Relaxed structures: P6/mmm ScB2(0001) on Fm-3m HfO2(111)

4 cells of ScB2(0001) on 3 of HfO2(111), with [2-1-10] along [1-21]; the film is strained by −1.8% and −1.8% in the plane and +0.7% along its normal. The learned potential PET-MAD placed the film on the substrate, for up to three pairs of terminations. DFT then relaxed up to 6 Å on each side of the interface, with the rest of the substrate held and the rest of the film rigid, and the same atoms of each slab alone.

The interface (32 B, 21 Hf, 42 O and 16 Sc atoms), relaxed in r2SCAN+rVV10:
111
Lattice="0 6.1702 0 -5.3435 -3.0851 0 0 0 48" pbc="T T F"
O -5.342 -1.029 7.323
O -3.56 2.056 7.323
O -1.779 5.141 7.323
Hf -3.565 -0.006 8.122
Hf -1.784 3.079 8.122
Hf -0.003 6.164 8.122
O -5.343 1.027 8.854
O -1.78 1.027 8.854
O -3.561 4.112 8.854
O -3.562 -0.002 10.256
O -1.781 3.083 10.256
O 0 6.168 10.256
Hf -3.568 -2.059 10.998
Hf -1.787 1.026 10.998
Hf -0.006 4.111 10.998
O -3.563 2.055 11.726
O 0 2.055 11.726
O -1.782 5.14 11.726
O -3.562 -2.057 13.193
O -1.781 1.028 13.193
O 0 4.114 13.193
Hf -1.781 -1.028 13.92
Hf -3.562 2.057 13.92
Hf 0 2.057 13.92
O -3.562 0 14.647
O 0 0 14.647
O -1.781 3.085 14.647
O -1.781 -1.028 16.102
O -3.562 2.057 16.102
O 0 2.057 16.102
Hf -3.562 0 16.829
Hf 0 0 16.829
Hf -1.781 3.085 16.829
O -3.562 -2.057 17.556
O -1.781 1.028 17.556
O 0 4.114 17.556
O -3.562 0 19.01
O 0 0 19.01
O -1.781 3.085 19.01
Hf -3.562 -2.057 19.738
Hf -1.781 1.028 19.738
Hf 0 4.114 19.738
O -1.781 -1.028 20.465
O -3.562 2.057 20.465
O 0 2.057 20.465
O -3.573 -2.056 21.875
O -1.777 1.032 21.923
O -5.339 1.024 21.968
Hf -5.333 -1.02 22.647
Hf -1.784 5.121 22.641
Hf -3.567 2.046 22.661
O -5.306 -3.001 23.385
O -3.488 -0.09 23.386
O -1.898 3.095 23.377
O -3.695 1.898 24.895
O -0.076 2.263 24.851
O -1.574 5.091 24.938
Hf -0.021 0.205 25.536
Hf -3.399 -0.09 25.594
Hf -1.94 3.003 25.58
O -3.572 -2.049 26.037
O -1.813 1.068 26.582
O -4.951 2.459 27.315
Sc -3.87 -2.127 28.371
Sc -1.261 -0.61 28.531
Sc -3.976 1.01 28.532
Sc -1.215 2.462 28.581
B -4.802 -0.6 30.232
B -3.042 -0.599 30.227
B -2.15 0.943 30.217
B -0.35 0.937 30.221
B -3.04 2.499 30.209
B -2.151 4.036 30.235
B -0.361 4.038 30.232
B -4.813 2.5 30.285
Sc -3.921 -2.134 32.024
Sc -1.255 -0.596 32.017
Sc -3.925 0.948 32.019
Sc -1.252 2.491 31.999
B -4.814 -0.594 33.783
B -3.033 -0.594 33.783
B -2.143 0.949 33.783
B -0.362 0.949 33.783
B -4.814 2.491 33.783
B -3.033 2.491 33.783
B -2.143 4.034 33.783
B -0.362 4.034 33.783
Sc -3.924 -2.136 35.56
Sc -1.252 -0.594 35.56
Sc -3.924 0.949 35.56
Sc -1.252 2.491 35.56
B -4.813 -0.598 37.327
B -3.032 -0.598 37.326
B -2.142 0.944 37.327
B -0.36 0.944 37.326
B -4.813 2.487 37.327
B -3.032 2.487 37.326
B -2.142 4.029 37.327
B -0.36 4.029 37.326
Sc -3.926 -2.141 39.141
Sc -1.254 -0.598 39.141
Sc -3.926 0.944 39.141
Sc -1.254 2.487 39.141
B -4.817 -0.599 40.802
B -3.035 -0.602 40.8
B -2.145 0.943 40.802
B -0.363 0.941 40.8
B -4.817 2.486 40.802
B -3.035 2.483 40.8
B -2.145 4.029 40.802
B -0.363 4.026 40.8

The strained slab of P6/mmm ScB2(0001) alone (32 B and 16 Sc atoms), relaxed in r2SCAN+rVV10:
48
Lattice="0 6.1702 0 -5.3435 -3.0851 0 0 0 25.6" pbc="T T F"
Sc -3.428 -1.936 6.644
Sc -0.756 -0.393 6.644
Sc -3.428 1.149 6.644
Sc -0.756 2.692 6.644
B -5.21 -1.937 8.378
B -4.319 -0.393 8.379
B -2.538 -0.394 8.378
B -5.21 1.148 8.378
B -1.647 1.15 8.379
B -4.319 2.692 8.379
B -2.538 2.691 8.378
B -1.647 4.235 8.379
Sc -3.428 -1.936 10.167
Sc -0.757 -0.394 10.167
Sc -3.428 1.149 10.167
Sc -0.757 2.691 10.167
B -5.209 -1.936 11.931
B -4.318 -0.394 11.931
B -2.537 -0.394 11.931
B -5.209 1.149 11.931
B -1.647 1.149 11.931
B -4.318 2.691 11.931
B -2.537 2.691 11.931
B -1.647 4.234 11.931
Sc -3.428 -1.936 13.708
Sc -0.756 -0.394 13.708
Sc -3.428 1.149 13.708
Sc -0.756 2.691 13.708
B -5.208 -1.941 15.475
B -4.317 -0.398 15.475
B -2.536 -0.398 15.475
B -5.208 1.145 15.475
B -1.646 1.145 15.475
B -4.317 2.687 15.475
B -2.536 2.687 15.475
B -1.646 4.23 15.475
Sc -3.43 -1.941 17.289
Sc -0.758 -0.398 17.289
Sc -3.43 1.144 17.289
Sc -0.758 2.687 17.289
B -5.21 -1.944 18.949
B -2.539 -0.402 18.949
B -5.21 1.141 18.949
B -2.539 2.683 18.949
B -4.321 -0.399 18.951
B -1.649 1.143 18.951
B -4.321 2.686 18.951
B -1.649 4.229 18.951

The interface (32 B, 21 Hf, 42 O and 16 Sc atoms), relaxed in r2SCAN+rVV10:
111
Lattice="0 6.1702 0 -5.3435 -3.0851 0 0 0 48" pbc="T T F"
O -5.342 -1.029 7.414
O -3.56 2.056 7.414
O -1.779 5.141 7.414
Hf -3.565 -0.006 8.213
Hf -1.784 3.079 8.213
Hf -0.003 6.164 8.213
O -5.343 1.027 8.945
O -1.78 1.027 8.945
O -3.561 4.112 8.945
O -3.562 -0.002 10.347
O -1.781 3.083 10.347
O 0 6.168 10.347
Hf -3.568 -2.059 11.089
Hf -1.787 1.026 11.089
Hf -0.006 4.111 11.089
O -3.563 2.055 11.817
O 0 2.055 11.817
O -1.782 5.14 11.817
O -3.562 -2.057 13.284
O -1.781 1.028 13.284
O 0 4.114 13.284
Hf -1.781 -1.028 14.011
Hf -3.562 2.057 14.011
Hf 0 2.057 14.011
O -3.562 0 14.739
O 0 0 14.739
O -1.781 3.085 14.739
O -1.781 -1.028 16.193
O -3.562 2.057 16.193
O 0 2.057 16.193
Hf -3.562 0 16.92
Hf 0 0 16.92
Hf -1.781 3.085 16.92
O -3.562 -2.057 17.647
O -1.781 1.028 17.647
O 0 4.114 17.647
O -3.562 0 19.101
O 0 0 19.101
O -1.781 3.085 19.101
Hf -3.562 -2.057 19.829
Hf -1.781 1.028 19.829
Hf 0 4.114 19.829
O -1.781 -1.028 20.556
O -3.562 2.057 20.556
O 0 2.057 20.556
O -3.562 -2.057 22.047
O -1.781 1.029 22.047
O 0 4.113 21.967
Hf -3.569 2.053 22.75
Hf 0 2.065 22.749
Hf -1.775 5.138 22.75
O -3.646 0.049 23.491
O -1.696 3.134 23.493
O -0.001 6.073 23.492
O -5.341 -1.192 24.921
O -1.923 -0.945 24.922
O -3.421 2.138 24.921
Hf -3.617 0.03 25.653
Hf -1.729 3.115 25.654
Hf -0.001 6.109 25.653
O -0.001 4.114 25.784
O -1.779 1.031 26.544
O -3.561 4.111 26.545
B -3.551 -2.046 28.058
B -1.783 1.017 28.058
B -4.484 -0.445 28.303
B -3.637 1.024 28.303
B -4.504 2.491 28.304
B -0.845 2.658 28.305
B -1.7 4.101 28.305
B -0.838 5.595 28.305
Sc -5.338 -2.042 29.866
Sc -2.656 -0.521 29.867
Sc -2.68 2.563 29.866
Sc -5.34 1.029 30.086
B -4.442 -0.526 31.733
B -0.892 -0.502 31.733
B -3.545 1.028 31.733
B -1.777 1.028 31.709
B -4.442 2.584 31.733
B -0.895 2.558 31.733
B -3.558 4.114 31.709
B -1.79 4.112 31.733
Sc -5.339 -2.057 33.495
Sc -2.668 -0.514 33.495
Sc -5.339 1.029 33.495
Sc -2.668 2.571 33.495
B -4.449 -0.514 35.272
B -3.558 1.029 35.272
B -1.777 1.029 35.272
B -4.449 2.571 35.272
B -0.886 2.571 35.272
B -3.558 4.114 35.272
B -1.777 4.114 35.272
B -0.886 5.656 35.272
Sc -5.34 -2.054 37.034
Sc -2.669 -0.511 37.034
Sc -5.34 1.031 37.034
Sc -2.669 2.574 37.034
B -4.452 -0.515 38.827
B -3.561 1.027 38.828
B -1.78 1.028 38.827
B -4.452 2.57 38.827
B -0.889 2.57 38.828
B -3.561 4.112 38.828
B -1.78 4.113 38.827
B -0.889 5.655 38.828
Sc -2.672 -0.51 40.553
Sc 0 1.032 40.553
Sc -2.672 2.575 40.553
Sc 0 4.117 40.553

The strained slab of P6/mmm ScB2(0001) alone (32 B and 16 Sc atoms), relaxed in r2SCAN+rVV10:
48
Lattice="0 6.1702 0 -5.3435 -3.0851 0 0 0 25.6" pbc="T T F"
B -3.556 -2.051 6.684
B -4.443 -0.503 6.684
B -0.884 -0.508 6.684
B -3.556 1.034 6.684
B -1.772 1.04 6.684
B -4.443 2.582 6.684
B -0.884 2.576 6.684
B -1.771 4.125 6.684
Sc -5.335 -2.048 8.304
Sc -2.664 -0.506 8.304
Sc -5.335 1.037 8.304
Sc -2.664 2.58 8.304
B -3.554 -2.048 10.13
B -4.445 -0.505 10.13
B -0.883 -0.506 10.13
B -3.554 1.037 10.13
B -1.773 1.037 10.13
B -4.445 2.58 10.13
B -0.883 2.58 10.13
B -1.773 4.122 10.13
Sc -5.335 -2.048 11.893
Sc -2.664 -0.505 11.893
Sc -5.335 1.037 11.893
Sc -2.664 2.58 11.893
B -3.554 -2.048 13.67
B -4.445 -0.505 13.67
B -0.882 -0.505 13.67
B -3.554 1.037 13.67
B -1.773 1.037 13.67
B -4.445 2.58 13.67
B -0.882 2.58 13.67
B -1.773 4.122 13.67
Sc -5.336 -2.045 15.432
Sc -2.665 -0.503 15.432
Sc -5.336 1.04 15.432
Sc -2.665 2.583 15.432
B -3.557 -2.049 17.226
B -4.447 -0.506 17.224
B -0.886 -0.506 17.226
B -3.557 1.036 17.226
B -1.776 1.037 17.224
B -4.447 2.579 17.224
B -0.886 2.579 17.226
B -1.776 4.122 17.224
Sc -5.34 -2.044 18.951
Sc -2.668 -0.501 18.951
Sc -5.34 1.041 18.951
Sc -2.668 2.584 18.951
